Relaxed point defects in ZnZrN2 (P3m1)

Each is one defect in a periodic cell, named by the atoms that it adds and removes. Nearby atoms may have rearranged, and its site needn't be the most stable one. Unless it was free, the lattice is the bulk crystal's, which may come from another functional.

Zn in place of one N atom (N35Zn19Zr18, charge -2, atomic moments summing to 0.6 μB), relaxed in r2SCAN+rVV10:
72
Lattice="9.8153 0 0 4.9076 8.5003 0 0 0 10.522" pbc="T T T"
Zn 4.922 2.84 0.017
Zn 8.174 2.846 0.011
Zn 6.549 5.66 0.008
Zn 9.854 5.698 0.001
Zn 13.077 5.685 0.002
Zn 11.46 8.492 0.001
Zn 1.638 0.954 0.375
N 5.018 0.946 1.004
N 8.081 0.957 1.001
N 6.554 3.791 0.993
N 3.318 3.883 1.001
N 9.783 3.895 0.993
N 4.859 6.53 0.998
N 8.254 6.537 0.993
N 11.468 6.629 1.004
Zr 9.815 1.882 2.246
Zr 6.537 7.561 2.243
Zr 3.253 1.882 2.256
Zr 6.537 1.883 2.385
Zr 4.898 4.722 2.379
Zr 8.173 4.72 2.372
Zr 11.441 4.715 2.393
Zr 9.801 7.556 2.39
Zr 13.079 7.552 2.392
N 3.278 0.002 3.314
N 9.813 0.004 3.306
N 4.912 2.842 3.335
N 8.181 2.838 3.339
N 11.452 2.848 3.316
N 6.543 5.676 3.335
N 9.825 5.68 3.363
N 13.079 5.681 3.366
N 11.454 8.493 3.368
Zn 3.272 0.001 5.232
Zn 1.642 2.826 5.235
Zn 4.906 2.829 5.249
Zn 8.185 2.829 5.248
Zn 6.548 5.664 5.245
Zn 4.912 8.499 5.223
Zn 3.282 5.662 5.273
Zn 9.811 5.658 5.271
Zn 11.456 8.498 5.274
N 11.458 6.612 6.248
N 1.641 0.95 6.26
N 4.913 0.954 6.259
N 8.183 0.953 6.259
N 3.287 3.776 6.26
N 6.55 3.781 6.27
N 9.813 3.774 6.259
N 4.919 6.61 6.255
N 8.18 6.61 6.254
Zr 3.256 1.871 7.634
Zr 6.527 1.873 7.61
Zr 9.797 1.875 7.614
Zr 4.889 4.703 7.61
Zr 8.163 4.706 7.615
Zr 11.433 4.713 7.604
Zr 6.524 7.534 7.606
Zr 9.803 7.537 7.603
Zr 13.069 7.54 7.613
N 4.907 2.827 8.599
N 8.177 2.828 8.594
N 11.443 2.855 8.562
N 3.273 5.657 8.581
N 6.541 5.663 8.592
N 9.808 5.659 8.58
N 8.198 8.475 8.556
N 11.446 8.498 8.582
N 14.699 8.478 8.556
Zn 11.458 3.174 10.512
Zn 8.472 8.347 10.509
Zn 14.438 8.338 10.508

Zn in place of one Zr atom (N36Zn19Zr17, charge -2), loosely relaxed in r2SCAN+rVV10:
72
Lattice="9.8153 0 0 4.9076 8.5003 0 0 0 10.522" pbc="T T T"
Zn 4.913 2.829 0.02
Zn 3.276 5.673 0.018
Zn 6.554 5.673 0.018
Zn 9.815 0.138 0.071
Zn 8.3 2.764 0.07
Zn 11.332 2.768 0.072
N 1.726 0.902 0.926
N 8.1 0.903 0.932
N 9.818 3.883 0.931
N 4.911 0.944 0.975
N 3.282 3.787 0.991
N 6.555 3.788 0.987
N 4.92 6.623 0.987
N 8.196 6.623 0.973
N 11.455 6.619 0.974
Zr 3.209 1.885 2.321
Zr 6.587 1.884 2.324
Zr 8.201 4.672 2.321
Zr 11.419 4.67 2.321
Zr 9.815 7.549 2.318
Zr 6.511 7.605 2.319
Zr 13.106 7.597 2.325
Zr 4.9 4.717 2.388
Zn 9.819 1.895 2.962
N 3.279 0.004 3.323
N 6.549 0.006 3.326
N 4.907 2.82 3.315
N 6.555 5.68 3.314
N 9.819 5.67 3.326
N 13.075 5.677 3.314
N 1.686 2.865 3.374
N 8.133 2.861 3.37
N 4.907 8.453 3.369
Zn 3.27 0.003 5.243
Zn 6.557 0.004 5.246
Zn 4.911 2.828 5.239
Zn 6.554 5.671 5.236
Zn 9.821 5.66 5.247
Zn 13.084 5.669 5.238
Zn 1.673 2.851 5.28
Zn 8.158 2.853 5.276
Zn 4.917 8.471 5.275
N 1.648 0.952 6.27
N 4.917 0.963 6.251
N 8.188 0.954 6.272
N 3.286 3.79 6.28
N 6.548 3.791 6.276
N 9.825 3.787 6.271
N 4.916 6.61 6.275
N 8.177 6.614 6.251
N 11.471 6.616 6.255
Zr 3.253 1.879 7.636
Zr 6.536 1.88 7.63
Zr 9.802 1.878 7.624
Zr 4.895 4.711 7.619
Zr 8.172 4.704 7.635
Zr 11.431 4.704 7.636
Zr 9.799 7.545 7.576
Zr 6.519 7.551 7.633
Zr 13.081 7.553 7.631
N 9.816 0.007 8.616
N 1.635 2.833 8.619
N 4.909 2.832 8.599
N 8.183 2.833 8.616
N 6.547 5.669 8.596
N 9.815 5.684 8.574
N 13.085 5.67 8.596
N 8.19 8.492 8.569
N 11.439 8.493 8.569
Zn 9.82 5.695 10.512
Zn 8.2 8.489 10.508
Zn 11.442 8.491 10.509

Zn in place of one Zr atom (N36Zn19Zr17, charge -1, atomic moments summing to 0.8 μB), loosely relaxed in r2SCAN+rVV10:
72
Lattice="9.8153 0 0 4.9076 8.5003 0 0 0 10.522" pbc="T T T"
Zn 4.911 2.835 0.015
Zn 3.279 5.668 0.012
Zn 6.551 5.669 0.01
Zn 9.816 0.122 0.059
Zn 8.288 2.771 0.055
Zn 11.334 2.766 0.06
N 1.731 0.904 0.92
N 8.093 0.897 0.913
N 9.825 3.885 0.922
N 4.917 0.938 0.969
N 3.282 3.788 0.996
N 6.559 3.785 0.992
N 4.919 6.625 0.989
N 8.2 6.628 0.971
N 11.454 6.628 0.969
Zr 3.213 1.893 2.338
Zr 8.205 4.68 2.328
Zr 11.425 4.669 2.337
Zr 6.514 7.598 2.329
Zr 6.584 1.893 2.351
Zr 4.9 4.716 2.386
Zr 9.801 7.547 2.351
Zr 13.112 7.59 2.353
Zn 9.828 1.901 2.983
N 3.273 0.009 3.327
N 6.546 0.003 3.329
N 4.909 2.822 3.318
N 6.558 5.679 3.312
N 9.823 5.667 3.33
N 13.077 5.677 3.316
N 1.692 2.869 3.378
N 8.14 2.858 3.364
N 4.908 8.462 3.364
Zn 4.91 2.829 5.248
Zn 6.557 5.673 5.242
Zn 13.083 5.67 5.247
Zn 3.268 0.008 5.253
Zn 6.558 0.006 5.255
Zn 1.675 2.852 5.29
Zn 8.158 2.853 5.278
Zn 9.824 5.658 5.257
Zn 4.916 8.474 5.278
N 4.914 0.961 6.247
N 8.177 6.614 6.245
N 1.646 0.953 6.268
N 8.186 0.954 6.267
N 3.286 3.792 6.276
N 6.546 3.789 6.27
N 9.823 3.787 6.268
N 4.915 6.611 6.268
N 11.468 6.616 6.252
Zr 3.257 1.882 7.633
Zr 6.533 1.881 7.624
Zr 9.803 1.877 7.617
Zr 4.895 4.71 7.612
Zr 8.169 4.706 7.628
Zr 11.437 4.705 7.633
Zr 6.52 7.546 7.626
Zr 9.798 7.546 7.566
Zr 13.082 7.549 7.624
N 9.815 0.005 8.615
N 1.634 2.831 8.616
N 4.91 2.833 8.602
N 8.181 2.832 8.612
N 6.545 5.668 8.597
N 9.813 5.683 8.571
N 13.086 5.67 8.598
N 8.187 8.492 8.567
N 11.438 8.492 8.567
Zn 9.816 5.695 10.5
Zn 8.201 8.484 10.498
Zn 11.422 8.481 10.497

Zr in place of one N atom (N35Zn18Zr19, charge +1), loosely relaxed in r2SCAN+rVV10:
72
Lattice="9.8153 0 0 4.9076 8.5003 0 0 0 10.522" pbc="T T T"
Zn 4.934 2.848 0.004
Zn 8.148 2.839 0.001
Zn 9.861 5.688 0.018
Zn 13.069 5.682 0.02
Zn 11.452 8.472 0.02
Zn 11.45 3.336 0.091
Zn 8.616 8.24 0.088
Zn 14.29 8.242 0.083
N 8.1 0.949 1.024
N 4.997 0.955 1.018
N 6.55 3.781 1.011
N 3.311 3.863 1.035
N 9.782 3.869 1.045
N 4.883 6.529 1.02
N 8.239 6.527 1.032
N 11.462 6.624 1.085
Zr 3.285 1.897 2.289
Zr 9.783 1.906 2.29
Zr 6.54 7.517 2.29
Zr 6.534 1.889 2.375
Zr 4.903 4.72 2.382
Zr 8.173 4.719 2.365
Zr 11.443 4.737 2.482
Zr 9.824 7.537 2.491
Zr 13.057 7.543 2.477
N 0.045 0.024 3.276
N 3.236 0.022 3.289
N 1.638 2.794 3.291
N 4.882 2.817 3.329
N 8.2 2.812 3.33
N 6.539 5.691 3.336
N 6.547 0.009 3.41
N 3.28 5.668 3.411
N 9.806 5.665 3.415
Zn 3.273 0.007 5.215
Zn 9.815 0.005 5.2
Zn 1.64 2.83 5.216
Zn 8.145 2.851 5.249
Zn 6.54 5.62 5.249
Zn 6.545 0.001 5.326
Zn 4.945 2.854 5.251
Zn 9.815 5.67 5.329
Zn 13.087 5.67 5.326
N 1.64 0.951 6.226
N 8.182 0.952 6.245
N 4.907 6.623 6.246
N 4.912 0.95 6.252
N 3.282 3.78 6.251
N 6.549 3.784 6.26
N 9.819 3.78 6.258
N 8.18 6.621 6.256
N 11.449 6.616 6.305
Zr 3.317 1.917 7.498
Zr 9.758 1.907 7.483
Zr 6.533 7.493 7.473
Zr 4.898 4.718 7.647
Zr 8.174 4.719 7.646
Zr 11.443 4.709 7.635
Zr 13.082 7.55 7.631
Zr 9.804 7.559 7.636
Zr 6.537 1.882 7.651
N 6.542 0.019 8.614
N 4.897 2.833 8.598
N 8.194 2.83 8.597
N 3.283 5.662 8.613
N 6.544 5.685 8.593
N 9.815 5.667 8.609
N 0.001 0.001 8.677
N 3.252 0.005 8.674
N 1.633 2.819 8.671
Zr 1.634 0.942 9.749
Zn 6.542 5.629 10.52

Zr in place of one N atom (N35Zn18Zr19, charge +3), loosely relaxed in r2SCAN+rVV10:
72
Lattice="9.8153 0 0 4.9076 8.5003 0 0 0 10.522" pbc="T T T"
Zn 8.184 2.848 0.002
Zn 4.862 2.856 0.016
Zn 9.854 5.643 0.045
N 1.665 0.964 0.942
N 4.9 6.598 0.919
N 4.918 0.944 1.041
N 8.198 0.946 1
N 3.268 3.791 1.023
N 6.553 3.781 1.044
N 9.827 3.766 1.035
N 8.268 6.573 0.995
N 11.468 6.627 1.043
Zr 6.6 7.513 1.853
Zr 9.826 1.939 2.236
Zr 13.052 7.514 2.231
Zr 6.496 1.912 2.323
Zr 3.236 1.872 2.412
Zr 4.9 4.742 2.415
Zr 8.168 4.743 2.441
Zr 11.457 4.714 2.384
Zr 9.789 7.545 2.424
N 4.899 2.842 3.345
N 11.42 2.81 3.334
N 13.099 5.719 3.329
N 6.589 0.03 3.376
N 8.169 2.79 3.388
N 9.819 5.675 3.371
N 6.509 5.867 3.379
N 7.994 8.442 3.384
Zn 8.476 0.799 4.363
Zr 5.848 7.964 4.69
Zn 1.651 2.836 5.262
Zn 4.919 2.83 5.274
Zn 8.183 3.081 5.321
Zn 6.707 5.443 5.273
Zn 3.281 5.657 5.257
Zn 9.848 5.655 5.306
Zn 11.249 8.383 5.311
Zn 8.47 8.479 5.272
N 4.997 6.623 6.142
N 1.686 0.885 6.152
N 3.289 3.786 6.247
N 4.931 0.969 6.29
N 8.068 1.019 6.279
N 6.549 3.767 6.297
N 9.844 3.794 6.267
N 8.212 6.612 6.288
N 11.469 6.598 6.264
Zr 9.807 1.855 7.53
Zr 13.091 7.557 7.541
Zr 3.283 1.885 7.603
Zr 4.902 4.687 7.603
Zr 11.471 4.694 7.632
Zr 6.556 1.869 7.675
Zr 8.21 4.705 7.709
Zr 6.562 7.529 7.69
Zr 9.828 7.512 7.702
N 0.004 0.002 8.53
N 3.289 0 8.592
N 1.632 2.799 8.558
N 4.89 2.84 8.613
N 8.225 2.805 8.609
N 9.852 5.647 8.648
N 3.299 5.691 8.555
N 6.55 5.651 8.589
N 11.494 8.476 8.607
Zn 9.715 0.06 10.424
Zn 3.424 0.119 10.472
Zn 1.691 2.848 10.478
Zn 6.503 5.47 10.465
Zn 3.291 5.613 10.473
Zn 11.441 8.497 10.521

Zr in place of one N atom (N35Zn18Zr19, charge +5), loosely relaxed in r2SCAN+rVV10:
72
Lattice="9.8153 0 0 4.9076 8.5003 0 0 0 10.522" pbc="T T T"
Zn 4.918 2.831 0.011
Zn 8.161 2.824 0.01
Zn 11.448 3.544 -0.001
Zn 6.533 5.643 0.012
Zn 8.758 8.154 0.021
Zn 14.174 8.173 0.045
Zn 9.839 5.684 0.081
Zn 13.067 5.685 0.077
Zn 11.454 8.46 0.077
N 4.942 0.94 1.024
N 8.139 0.943 1.025
N 3.288 3.802 1.026
N 6.547 3.776 1.027
N 9.795 3.799 1.047
N 4.892 6.566 1.032
N 8.193 6.573 1.052
N 11.454 6.609 1.116
Zr 3.315 1.906 2.398
Zr 6.535 1.885 2.368
Zr 9.755 1.908 2.396
Zr 4.905 4.709 2.366
Zr 8.16 4.706 2.354
Zr 6.536 7.488 2.396
Zr 11.437 4.729 2.531
Zr 9.823 7.528 2.532
Zr 13.049 7.528 2.53
N 0.029 0.012 3.315
N 3.233 0.016 3.317
N 1.635 2.783 3.316
N 6.539 0.019 3.43
N 4.893 2.817 3.356
N 8.177 2.812 3.357
N 3.288 5.645 3.431
N 9.786 5.644 3.43
N 6.529 5.667 3.358
Zn 3.275 0.001 5.225
Zn 9.813 0 5.221
Zn 1.638 2.838 5.224
Zn 6.555 0.032 5.335
Zn 5.003 2.889 5.26
Zn 8.093 2.886 5.26
Zn 6.547 5.579 5.262
Zn 3.308 5.661 5.335
Zn 9.792 5.657 5.335
N 1.643 0.955 6.23
N 4.911 0.939 6.302
N 8.191 0.937 6.3
N 3.265 3.791 6.301
N 6.549 3.786 6.309
N 9.833 3.789 6.298
N 4.904 6.633 6.299
N 8.191 6.631 6.299
N 11.46 6.624 6.377
Zr 3.351 1.937 7.393
Zr 9.729 1.933 7.396
Zr 6.537 7.465 7.402
Zr 11.445 4.756 7.632
Zr 9.84 7.538 7.641
Zr 6.537 1.895 7.713
Zr 4.91 4.717 7.713
Zr 8.166 4.718 7.717
Zr 13.052 7.537 7.653
N 4.875 2.821 8.604
N 8.216 2.819 8.605
N 6.546 5.714 8.608
N 0.112 0.07 8.734
N 3.168 0.069 8.725
N 1.64 2.728 8.718
N 9.835 5.682 8.66
N 13.073 5.679 8.653
N 11.451 8.486 8.651
Zr 1.644 0.965 9.748

Zr in place of one N atom (N35Zn18Zr19, charge +7), loosely relaxed in r2SCAN+rVV10:
72
Lattice="9.8153 0 0 4.9076 8.5003 0 0 0 10.522" pbc="T T T"
Zn 9.861 5.697 0.047
Zn 13.064 5.688 0.045
Zn 11.458 8.466 0.047
N 4.907 0.965 1.012
N 8.197 0.966 1.018
N 3.286 3.77 1.014
N 6.552 3.785 1.004
N 9.821 3.767 1.026
N 4.933 6.619 1.021
N 8.168 6.628 1.026
N 11.464 6.621 1.088
Zr 6.531 1.88 2.321
Zr 4.894 4.711 2.313
Zr 8.171 4.713 2.294
Zr 3.377 1.947 2.466
Zr 9.69 1.946 2.464
Zr 11.437 4.733 2.515
Zr 6.532 7.415 2.461
Zr 9.821 7.535 2.515
Zr 13.055 7.536 2.519
N 0.04 0.023 3.283
N 3.224 0.026 3.282
N 1.635 2.779 3.284
N 6.54 0.042 3.394
N 4.922 2.841 3.366
N 8.158 2.851 3.361
N 3.304 5.644 3.392
N 6.545 5.638 3.361
N 9.782 5.648 3.391
Zn 0.005 0.003 5.201
Zn 3.269 0.002 5.201
Zn 1.637 2.829 5.202
Zn 6.55 0.055 5.305
Zn 5.004 2.891 5.274
Zn 8.085 2.888 5.271
Zn 3.328 5.646 5.302
Zn 6.546 5.557 5.269
Zn 9.767 5.641 5.302
N 1.641 0.951 6.203
N 4.907 0.934 6.279
N 8.191 0.935 6.273
N 3.26 3.786 6.278
N 6.547 3.783 6.306
N 9.832 3.783 6.276
N 4.902 6.631 6.271
N 8.189 6.628 6.273
N 11.456 6.618 6.343
Zr 3.344 1.928 7.38
Zr 9.731 1.927 7.377
Zr 6.536 7.463 7.375
Zr 11.445 4.755 7.579
Zr 9.846 7.528 7.582
Zr 13.041 7.526 7.587
Zr 6.535 1.893 7.703
Zr 4.909 4.712 7.705
Zr 8.165 4.714 7.709
N 4.865 2.811 8.588
N 8.222 2.81 8.587
N 6.543 5.718 8.587
N 9.844 5.683 8.64
N 13.062 5.681 8.635
N 11.449 8.475 8.634
N 0.135 0.077 8.724
N 3.129 0.082 8.719
N 1.636 2.672 8.722
Zr 1.631 0.943 9.764
Zn 11.462 3.6 10.444
Zn 8.85 8.131 10.446
Zn 4.918 2.834 10.504
Zn 8.175 2.832 10.503
Zn 6.543 5.663 10.503
Zn 14.067 8.123 10.46

Zr in place of one N atom (N35Zn18Zr19, charge -1), loosely relaxed in r2SCAN+rVV10:
72
Lattice="9.8153 0 0 4.9076 8.5003 0 0 0 10.522" pbc="T T T"
Zn 9.86 5.686 0.006
Zn 13.08 5.677 0.01
Zn 11.451 8.49 0.012
Zn 11.455 3.327 0.1
Zn 14.251 8.225 0.086
Zn 8.608 8.25 0.099
N 5.004 0.961 1.029
N 8.103 0.966 1.037
N 6.554 3.784 1.031
N 3.323 3.868 1.043
N 4.896 6.528 1.032
N 9.779 3.872 1.062
N 8.241 6.523 1.051
N 11.466 6.628 1.086
Zr 3.278 1.894 2.267
Zr 9.791 1.902 2.288
Zr 6.543 7.528 2.281
Zr 6.536 1.886 2.39
Zr 4.9 4.718 2.396
Zr 8.184 4.722 2.379
Zr 11.443 4.736 2.471
Zr 9.824 7.539 2.485
Zr 13.058 7.546 2.477
N 0.042 0.021 3.273
N 3.244 0.027 3.278
N 1.644 2.797 3.278
N 4.876 2.812 3.328
N 8.209 2.809 3.332
N 6.539 5.701 3.334
N 6.547 0.008 3.41
N 3.277 5.672 3.407
N 9.816 5.669 3.417
Zn 3.295 0.001 5.212
Zn 1.648 2.849 5.211
Zn 14.709 8.493 5.206
Zn 4.908 2.83 5.266
Zn 8.175 2.835 5.265
Zn 6.545 5.659 5.263
Zn 9.832 5.68 5.342
Zn 13.07 5.673 5.333
Zn 11.45 8.483 5.334
N 1.644 0.954 6.122
N 4.913 0.948 6.241
N 8.178 0.948 6.229
N 3.28 3.779 6.235
N 6.552 3.788 6.241
N 9.821 3.779 6.235
N 4.906 6.615 6.225
N 8.182 6.619 6.231
N 11.457 6.619 6.283
Zr 3.223 1.863 7.542
Zr 9.829 1.864 7.5
Zr 6.531 7.581 7.49
Zr 6.531 1.885 7.632
Zr 4.9 4.71 7.628
Zr 8.158 4.711 7.639
Zr 11.436 4.679 7.641
Zr 9.77 7.568 7.639
Zr 13.098 7.558 7.626
N 6.546 0.039 8.615
N 4.901 2.835 8.599
N 8.191 2.831 8.598
N 3.301 5.654 8.608
N 6.542 5.687 8.591
N 9.797 5.656 8.597
N 11.435 2.873 8.728
N 8.207 8.468 8.728
N 14.681 8.482 8.729
Zr 1.617 0.933 9.739
Zn 4.95 2.856 10.512
Zn 8.147 2.851 10.511
Zn 6.552 5.617 10.505

Zr in place of one N atom (N35Zn18Zr19, charge -3), loosely relaxed in r2SCAN+rVV10:
72
Lattice="9.8153 0 0 4.9076 8.5003 0 0 0 10.522" pbc="T T T"
Zn 13.079 5.667 0.006
Zn 11.457 8.494 0.007
Zn 14.325 8.252 0.101
Zn 11.43 3.301 0.157
Zn 8.576 8.245 0.152
N 5.026 0.956 1.035
N 8.101 0.955 1.043
N 6.55 3.78 1.026
N 3.33 3.874 1.048
N 9.752 3.905 1.047
N 4.875 6.514 1.044
N 8.269 6.495 1.053
N 11.47 6.625 1.077
Zr 3.226 1.858 2.185
Zr 9.789 1.891 2.272
Zr 6.545 7.515 2.256
Zr 6.515 1.88 2.404
Zr 4.896 4.694 2.412
Zr 8.174 4.708 2.384
Zr 11.442 4.718 2.491
Zr 9.823 7.527 2.479
Zr 13.061 7.534 2.455
N 0.041 0.018 3.259
N 3.242 0.012 3.277
N 1.637 2.797 3.298
N 4.864 2.797 3.328
N 8.189 2.808 3.34
N 6.532 5.687 3.343
N 9.816 5.664 3.419
N 13.085 5.669 3.412
N 11.457 8.491 3.406
Zn 11.441 2.862 5.226
Zn 8.181 8.492 5.211
Zn 14.717 8.499 5.199
Zn 4.909 2.837 5.258
Zn 8.178 2.824 5.269
Zn 6.535 5.68 5.27
Zn 9.831 5.687 5.342
Zn 13.065 5.695 5.337
Zn 11.45 8.48 5.333
N 1.624 0.949 6.116
N 4.915 0.948 6.223
N 8.171 0.944 6.21
N 3.279 3.791 6.225
N 6.543 3.787 6.231
N 9.808 3.797 6.237
N 4.897 6.622 6.214
N 8.184 6.618 6.232
N 11.451 6.619 6.264
Zr 3.207 1.857 7.509
Zr 9.844 1.862 7.547
Zr 6.533 7.593 7.542
Zr 6.529 1.878 7.63
Zr 4.894 4.71 7.631
Zr 8.161 4.708 7.611
Zr 11.442 4.675 7.636
Zr 9.766 7.575 7.63
Zr 13.129 7.583 7.61
N 6.541 0.037 8.612
N 4.913 2.845 8.6
N 8.174 2.849 8.598
N 3.294 5.658 8.608
N 6.548 5.666 8.591
N 9.8 5.666 8.592
N 14.681 8.489 8.724
N 3.341 -0.001 8.752
N 11.475 2.897 8.755
Zr 1.67 0.966 9.74
Zn 8.174 2.845 10.511
Zn 4.968 2.863 10.509
Zn 6.556 5.649 10.505
Zn 9.877 5.691 10.516

Zr in place of one N atom (N35Zn18Zr19, charge +2, atomic moments summing to 0.6 μB), loosely relaxed in r2SCAN+rVV10:
72
Lattice="9.8153 0 0 4.9076 8.5003 0 0 0 10.522" pbc="T T T"
Zn 8.206 2.836 0.012
Zn 4.865 2.851 0.017
Zn 9.858 5.644 0.035
Zn 11.45 8.485 0.005
N 1.659 0.959 0.937
N 4.898 6.586 0.907
N 4.918 0.94 1.036
N 8.2 0.937 1.013
N 3.27 3.78 1.016
N 6.552 3.772 1.037
N 9.82 3.763 1.033
N 8.268 6.579 0.982
N 11.464 6.616 1.029
Zr 6.579 7.508 1.847
Zr 6.504 1.9 2.321
Zr 9.838 1.895 2.3
Zr 13.042 7.506 2.263
Zr 3.237 1.874 2.411
Zr 4.892 4.739 2.416
Zr 8.167 4.725 2.42
Zr 11.439 4.707 2.358
Zr 9.76 7.542 2.408
N 1.642 2.834 3.336
N 4.902 2.838 3.347
N 13.08 5.687 3.328
N 6.582 0.018 3.366
N 8.153 2.791 3.387
N 9.805 5.674 3.361
N 6.508 5.863 3.368
N 7.998 8.435 3.394
Zn 8.516 0.777 4.4
Zr 5.895 8.009 4.641
Zn 1.652 2.832 5.261
Zn 4.917 2.835 5.277
Zn 8.18 3.083 5.315
Zn 6.679 5.468 5.274
Zn 3.302 5.667 5.254
Zn 9.844 5.661 5.291
Zn 11.252 8.384 5.297
Zn 8.494 8.47 5.273
N 1.7 0.92 6.207
N 3.289 3.79 6.25
N 4.996 6.625 6.174
N 4.941 0.975 6.29
N 8.065 1.025 6.294
N 6.55 3.775 6.295
N 9.841 3.8 6.262
N 8.212 6.621 6.28
N 11.467 6.602 6.258
Zr 9.816 1.854 7.518
Zr 13.1 7.558 7.522
Zr 3.269 1.885 7.614
Zr 4.901 4.698 7.603
Zr 11.471 4.698 7.626
Zr 6.554 1.872 7.689
Zr 8.208 4.705 7.703
Zr 6.556 7.535 7.663
Zr 9.83 7.521 7.704
N 9.817 0.007 8.53
N 3.29 0 8.593
N 1.629 2.815 8.571
N 4.895 2.848 8.615
N 8.225 2.816 8.614
N 3.293 5.695 8.558
N 6.555 5.659 8.588
N 9.85 5.651 8.638
N 11.495 8.477 8.611
Zn 9.704 0.06 10.427
Zn 3.415 0.113 10.475
Zn 1.66 2.842 10.494
Zn 6.5 5.47 10.464
Zn 3.287 5.618 10.479

Zr in place of one N atom (N35Zn18Zr19, charge +4, atomic moments summing to 0.6 μB), loosely relaxed in r2SCAN+rVV10:
72
Lattice="9.8153 0 0 4.9076 8.5003 0 0 0 10.522" pbc="T T T"
Zn 4.852 2.861 0.009
Zn 9.829 5.663 0.04
N 4.89 6.62 0.947
N 1.635 0.967 0.96
N 4.907 0.952 1.046
N 8.186 0.952 0.985
N 3.256 3.796 1.027
N 6.538 3.786 1.047
N 9.799 3.79 1.037
N 8.238 6.591 0.997
N 11.436 6.637 1.039
Zr 6.623 7.501 1.911
Zr 9.818 1.983 2.155
Zr 13.003 7.496 2.16
Zr 6.479 1.918 2.31
Zr 3.225 1.887 2.418
Zr 4.88 4.743 2.418
Zr 11.439 4.718 2.402
Zr 9.783 7.559 2.439
Zr 8.151 4.736 2.457
N 4.889 2.844 3.343
N 11.397 2.81 3.33
N 13.083 5.728 3.326
N 6.583 0.032 3.375
N 8.174 2.789 3.378
N 9.799 5.683 3.373
N 6.499 5.852 3.379
N 7.989 8.451 3.386
Zn 8.441 0.804 4.286
Zr 5.808 7.99 4.781
Zn 4.93 2.825 5.27
Zn 1.661 2.852 5.262
Zn 8.207 3.063 5.321
Zn 6.725 5.456 5.28
Zn 3.273 5.646 5.257
Zn 9.859 5.648 5.31
Zn 11.265 8.367 5.314
Zn 8.47 8.465 5.279
N 1.704 0.871 6.164
N 8.129 0.99 6.248
N 3.306 3.775 6.247
N 5.02 6.615 6.162
N 4.944 0.96 6.281
N 6.564 3.763 6.287
N 9.86 3.786 6.268
N 8.225 6.603 6.3
N 11.482 6.589 6.267
Zr 9.819 1.85 7.541
Zr 13.107 7.55 7.547
Zr 3.303 1.881 7.609
Zr 6.565 1.864 7.637
Zr 4.919 4.678 7.603
Zr 11.484 4.687 7.634
Zr 8.226 4.697 7.701
Zr 6.593 7.515 7.745
Zr 9.846 7.506 7.698
N 4.927 8.494 8.537
N 3.314 0.002 8.606
N 1.652 2.792 8.557
N 4.914 2.829 8.608
N 8.233 2.794 8.595
N 6.563 5.631 8.605
N 9.864 5.641 8.647
N 3.319 5.68 8.554
N 11.513 8.479 8.592
Zn 9.722 0.052 10.427
Zn 6.505 0.032 10.498
Zn 3.405 0.121 10.489
Zn 1.705 2.862 10.467
Zn 8.135 2.862 10.501
Zn 6.492 5.488 10.484
Zn 3.289 5.598 10.465

Zr in place of one N atom (N35Zn18Zr19, charge +6, atomic moments summing to 0.4 μB), loosely relaxed in r2SCAN+rVV10:
72
Lattice="9.8153 0 0 4.9076 8.5003 0 0 0 10.522" pbc="T T T"
Zn 9.85 5.689 0.057
Zn 13.069 5.685 0.051
Zn 11.458 8.471 0.052
N 4.925 0.953 1.006
N 8.173 0.956 1.009
N 3.285 3.79 1.009
N 6.55 3.784 1.007
N 9.81 3.787 1.028
N 4.914 6.601 1.014
N 8.182 6.606 1.029
N 11.461 6.619 1.089
Zr 6.533 1.885 2.336
Zr 4.899 4.711 2.331
Zr 8.167 4.712 2.319
Zr 3.341 1.926 2.419
Zr 9.726 1.927 2.421
Zr 6.533 7.455 2.422
Zr 11.437 4.733 2.513
Zr 9.821 7.534 2.512
Zr 13.055 7.536 2.513
N 0.034 0.02 3.29
N 3.231 0.024 3.289
N 1.636 2.786 3.29
N 4.904 2.829 3.348
N 8.171 2.829 3.347
N 6.536 5.66 3.347
N 6.54 0.032 3.401
N 3.297 5.648 3.401
N 9.785 5.649 3.402
Zn 0.001 0.001 5.199
Zn 3.273 0.001 5.2
Zn 1.638 2.833 5.201
Zn 6.552 0.048 5.309
Zn 5.001 2.888 5.256
Zn 8.091 2.886 5.256
Zn 6.546 5.565 5.255
Zn 9.777 5.646 5.31
Zn 3.32 5.65 5.308
N 1.642 0.952 6.205
N 4.908 0.936 6.281
N 8.192 0.935 6.277
N 3.262 3.787 6.281
N 6.548 3.783 6.297
N 9.833 3.784 6.278
N 4.903 6.631 6.274
N 8.19 6.629 6.275
N 11.458 6.619 6.348
Zr 3.346 1.93 7.381
Zr 9.732 1.927 7.379
Zr 6.537 7.464 7.378
Zr 11.446 4.754 7.593
Zr 9.844 7.532 7.596
Zr 13.045 7.53 7.601
Zr 6.536 1.894 7.699
Zr 4.91 4.713 7.7
Zr 8.166 4.715 7.704
N 4.87 2.815 8.59
N 8.22 2.814 8.588
N 6.545 5.715 8.589
N 9.841 5.683 8.642
N 13.066 5.68 8.633
N 11.45 8.479 8.632
N 0.123 0.072 8.717
N 3.149 0.073 8.712
N 1.638 2.694 8.714
Zr 1.638 0.948 9.76
Zn 4.916 2.835 10.513
Zn 8.172 2.832 10.511
Zn 11.454 3.581 10.464
Zn 6.541 5.66 10.511
Zn 8.827 8.133 10.466
Zn 14.093 8.136 10.477
